Relaxed surfaces of CdPo (P63mc)

Miller indices refer to the conventional cell with roughly a = 4.8 Å, c = 7.8 Å. A slab's termination, or an adsorbate's site, needn't be the most stable one. Unless it was free, the lattice is the bulk crystal's, which may come from another functional.

A (10-10) slab (8 Cd and 8 Po atoms), relaxed in r2SCAN:
16
Lattice="4.7679 0 0 0 7.8277 0 0 0 28.1437" pbc="T T F"
Po 2.384 3.069 6.925
Cd 2.384 0.453 7.954
Cd 0 3.688 8.47
Po 0 6.753 8.58
Po 0 2.86 11.282
Cd 0 7.742 11.343
Cd 2.384 3.857 12.646
Po 2.384 6.784 12.739
Po 2.384 2.87 15.405
Cd 2.384 7.77 15.498
Cd 0 3.829 16.801
Po 0 6.774 16.862
Po 0 2.839 19.563
Cd 0 7.602 19.674
Cd 2.384 4.367 20.19
Po 2.384 6.983 21.219

A (11-20) slab (14 Cd and 14 Po atoms), relaxed in r2SCAN:
28
Lattice="7.8277 0 0 0 8.2582 0 0 0 28.6837" pbc="T T F"
Po 6.868 2.622 6.983
Po 2.954 5.637 6.983
Cd 4.22 3.237 7.848
Cd 0.306 5.021 7.848
Cd 7.744 1.451 9.478
Cd 3.83 6.807 9.478
Po 2.877 1.349 9.587
Po 6.791 6.909 9.587
Po 6.788 2.75 11.94
Po 2.875 5.508 11.94
Cd 3.848 2.741 11.969
Cd 7.762 5.517 11.969
Po 2.867 1.365 14.342
Cd 7.762 1.395 14.342
Cd 3.849 6.864 14.342
Po 6.78 6.893 14.342
Cd 3.848 2.741 16.714
Po 6.788 2.75 16.744
Po 2.875 5.508 16.744
Cd 7.762 5.517 16.714
Po 2.877 1.349 19.097
Po 6.791 6.909 19.097
Cd 7.744 1.451 19.205
Cd 3.83 6.807 19.205
Cd 4.22 3.237 20.835
Cd 0.306 5.021 20.835
Po 6.868 2.622 21.701
Po 2.954 5.637 21.701

A (21-30) slab (14 Cd and 14 Po atoms), relaxed in r2SCAN:
28
Lattice="7.8277 0 0 0 12.6146 0 0 0 24.2642" pbc="T T F"
Po 2.963 10.034 7.031
Po 6.849 7.07 7.56
Cd 0.323 9.572 7.97
Cd 4.199 7.823 8.324
Po 2.971 1.887 8.426
Cd 3.626 11.801 9.243
Po 6.689 11.721 9.267
Cd 0.371 1.562 9.474
Cd 7.733 6.378 10.218
Po 2.861 6.218 10.319
Cd 3.819 3.395 10.716
Po 6.776 3.642 10.881
Po 2.816 10.82 11.881
Cd 7.681 10.847 11.883
Cd 3.767 8.075 12.381
Po 6.73 8.102 12.383
Po 2.862 2.666 13.383
Cd 7.733 2.912 13.549
Po 6.775 0.089 13.946
Cd 3.82 12.544 14.046
Cd 4.285 4.746 14.79
Cd 7.54 7.121 15.021
Po 2.775 7.201 14.997
Po 6.885 4.42 15.838
Cd 0.286 11.099 15.941
Cd 4.236 9.35 16.294
Po 2.935 11.852 16.705
Po 6.877 8.888 17.233

A (10-12) slab (20 Cd and 20 Po atoms), relaxed in r2SCAN with the first 16 atoms held:
40
Lattice="9.5358 0 0 0 11.3786 0 0 0 28.5828" pbc="T T F"
Cd 0 1.389 11.924
Cd 4.768 1.389 11.924
Po 2.384 11.091 12.157
Po 7.152 11.091 12.157
Cd 0 6.079 12.871
Cd 4.768 6.079 12.871
Po 0 3.404 14.051
Po 4.768 3.404 14.051
Cd 2.384 9.77 14.765
Cd 7.152 9.77 14.765
Po 0 8.094 14.997
Po 4.768 8.094 14.997
Cd 2.384 3.082 15.712
Cd 7.152 3.082 15.712
Po 2.384 0.407 16.891
Po 7.152 0.407 16.891
Po 4.768 9.6 8.019
Po 0.001 9.088 8.255
Cd 0.001 0.389 8.641
Po 4.768 2.286 9.108
Po 0 3.052 9.392
Cd 2.587 9.303 9.747
Cd 6.949 9.3 9.746
Cd 2.787 4.109 9.933
Cd 6.749 4.111 9.933
Po 2.392 6.578 11.239
Po 7.144 6.58 11.238
Cd 0.049 6.87 17.653
Cd 4.716 6.89 17.66
Po 2.389 5.109 17.8
Po 7.146 5.199 17.779
Cd 0.019 0.077 18.62
Cd 4.748 0.078 18.621
Cd 2.384 3.049 19.815
Cd 7.151 3.118 19.769
Po 0.349 8.768 19.845
Po 4.422 8.775 19.859
Cd 7.153 8.76 19.853
Po 4.793 1.928 20.88
Po 9.51 1.928 20.878
